Relaxed structures from a DFT study of the etch step (*O)Si(OH)3 + H2O(g) + H2O(g) → *OH + H2O(g) + Si(OH)4(g) (H2O breaking the last Si-O back bond, with a second H2O as the proton's relay; once the site has reacted with 2 H2O) on amorphous SiO2 with 4.1 OH per nm²

They can include metastable forms, forms that only their symmetry keeps from distorting, and reference structures, such as a clean host or a free molecule. Many lattices were held, and may come from another functional. Learned potentials proposed many of the starting structures, and made any amorphous part.

A slab (14 H, 59 O and 28 Si atoms), relaxed in r2SCAN+rVV10 with the first 34 atoms held:
101
Lattice="12.0481 0 0 -0.1842 12.0409 0 0 0 27.5" pbc="T T F"
H 6.495 8.504 6
H 1.397 2.37 6.221
H 5.891 4.253 6.189
H 11.44 11.547 6.236
O 0.269 11.59 6.618
O 0.771 2.226 6.933
O 8.161 3.645 7.092
H 10.634 4.226 7.212
Si 6.606 3.958 7.436
Si 6.571 8.685 7.449
Si 0.771 0.764 7.654
O 7.192 10.182 7.744
H 2.94 4.14 7.884
Si 9.444 3.98 8.027
O 5.941 2.668 8.148
O 7.549 7.546 8.092
O 5.076 8.57 8.086
O 2.237 0.405 8.21
O 6.488 5.182 8.481
O 9.145 0.083 8.704
O 11.695 0.874 8.784
O 9.067 5.368 8.81
O 3.884 10.753 8.875
O 9.703 2.679 8.951
Si 7.654 6.183 8.968
Si 7.948 10.878 9
Si 3.326 0.06 9.346
Si 10.2 1.178 9.301
Si 4.285 9.267 9.312
O 8.806 9.659 9.647
O 2.968 8.441 9.835
O 6.863 11.426 10.101
O 5.329 9.28 10.562
O 2.308 11.819 10.685
Si 2.941 4.27 9.352
O 2.975 5.868 9.496
Si 5.345 2.521 9.649
O 4.485 1.147 9.661
O 4.309 3.701 10.002
O 1.706 3.588 10.189
O 7.348 6.468 10.527
Si 2.871 7.023 10.592
O 6.579 2.681 10.687
O 10.262 1.04 10.905
Si 9.285 9.524 11.192
O 1.456 6.795 11.351
O 10.838 9.891 11.368
O 4.17 7.041 11.578
Si 1.278 3.25 11.731
Si 7.158 11.522 11.708
O 11.718 3.054 11.812
O 9.02 8.041 11.753
O 9.043 3.142 11.916
Si 7.693 7.136 11.949
Si 4.992 8.415 11.923
Si 7.525 2.541 11.996
Si 2.052 0.278 12.149
Si 10.371 2.183 12.054
O 8.399 10.56 12.058
O 7.76 0.959 12.151
O 2.047 1.904 12.243
O 0.362 11.79 12.318
O 6.444 8.026 12.502
O 1.688 4.527 12.675
Si 11.653 10.409 12.661
Si 1.219 6.083 12.79
O 5.973 11.153 12.756
O 4.019 9.245 12.904
O 0.632 9.22 13.044
O 8.005 6.045 13.088
O 6.753 3.065 13.322
O 2.797 11.616 13.274
O 11.741 6.145 13.352
O 10.397 1.458 13.492
O 2.044 7.044 13.833
H 7.203 3.685 13.928
O 10.666 10.816 13.881
Si 3.442 10.303 13.985
Si 1.299 8.432 14.303
H 6.545 1.463 14.368
Si 6.104 11.227 14.4
Si 10.624 0.254 14.552
Si 8.234 6.269 14.684
O 6.734 0.67 14.905
Si 11.297 6.571 14.88
O 9.724 6.861 14.932
O 2.366 9.488 14.912
O 4.638 10.807 14.94
O 7.179 10.165 14.997
O 8.046 4.737 15.226
H 8.053 10.552 15.196
H 8.508 0.578 15.347
O 0.095 7.928 15.276
H 7.176 8.194 15.254
O 11.948 0.679 15.392
O 7.16 7.231 15.39
O 9.323 0.065 15.503
O 11.567 5.377 15.942
H 0.182 0.106 16.108
H 0.412 5.051 16.077
H 8.125 4.562 16.167

A slab (14 H, 59 O and 28 Si atoms), relaxed in r2SCAN+rVV10 with the first 34 atoms held:
101
Lattice="12.0481 0 0 -0.1842 12.0409 0 0 0 27.5" pbc="T T F"
H 6.495 8.504 6
H 1.397 2.37 6.221
H 5.891 4.253 6.189
H 11.44 11.547 6.235
O 0.269 11.591 6.618
O 0.771 2.226 6.933
O 8.161 3.645 7.092
H 10.633 4.226 7.212
Si 6.606 3.958 7.436
Si 6.571 8.685 7.449
Si 0.771 0.764 7.654
O 7.192 10.182 7.743
H 2.94 4.14 7.884
Si 9.444 3.98 8.027
O 5.941 2.668 8.148
O 7.549 7.546 8.092
O 5.076 8.57 8.086
O 2.237 0.405 8.21
O 6.488 5.182 8.481
O 9.145 0.083 8.704
O 11.695 0.874 8.784
O 9.067 5.368 8.81
O 3.884 10.753 8.875
O 9.703 2.679 8.951
Si 7.654 6.183 8.968
Si 7.948 10.878 9
Si 3.326 0.06 9.347
Si 10.2 1.178 9.301
Si 4.285 9.267 9.312
O 8.806 9.659 9.647
O 2.968 8.441 9.835
O 6.863 11.426 10.101
O 5.329 9.28 10.562
O 2.308 11.819 10.685
Si 2.94 4.27 9.353
O 2.971 5.868 9.499
Si 5.344 2.521 9.648
O 4.485 1.148 9.66
O 4.309 3.702 10.002
O 1.705 3.584 10.188
O 7.35 6.467 10.528
Si 2.869 7.024 10.594
O 6.58 2.682 10.682
O 10.26 1.04 10.905
Si 9.289 9.528 11.191
O 1.454 6.797 11.354
O 10.841 9.895 11.366
O 4.17 7.042 11.578
Si 1.279 3.249 11.732
Si 7.159 11.523 11.708
O 11.718 3.051 11.815
O 9.023 8.044 11.752
O 9.041 3.145 11.91
Si 7.697 7.138 11.948
Si 4.993 8.415 11.922
Si 7.523 2.543 11.992
Si 10.367 2.184 12.054
O 8.402 10.563 12.056
Si 2.056 0.278 12.151
O 7.755 0.961 12.151
O 2.05 1.905 12.247
O 0.363 11.795 12.319
O 6.445 8.024 12.501
O 1.685 4.528 12.673
Si 11.651 10.417 12.663
Si 1.214 6.083 12.792
O 5.978 11.148 12.757
O 4.022 9.247 12.903
O 8.013 6.047 13.088
O 0.625 9.227 13.052
O 6.747 3.067 13.315
O 11.732 6.146 13.348
O 2.804 11.615 13.273
O 10.381 1.465 13.495
O 2.034 7.046 13.838
H 7.185 3.696 13.92
O 10.654 10.829 13.871
Si 3.444 10.302 13.988
Si 1.296 8.439 14.308
H 6.538 1.463 14.359
Si 6.108 11.227 14.4
Si 10.623 0.254 14.556
Si 8.228 6.263 14.686
O 6.732 0.674 14.9
Si 11.315 6.563 14.886
O 2.375 9.481 14.912
O 4.645 10.803 14.939
O 9.734 6.797 14.953
O 7.191 10.173 15.001
O 7.988 4.739 15.233
H 8.056 10.562 15.224
H 8.499 0.599 15.312
O 0.091 7.932 15.28
H 7.195 8.211 15.251
O 11.982 0.518 15.402
O 7.177 7.249 15.394
O 9.327 0.127 15.523
H -0.009 1.317 15.93
O 11.68 5.376 15.935
H 7.887 4.603 16.177
H 0.49 5.418 16.364
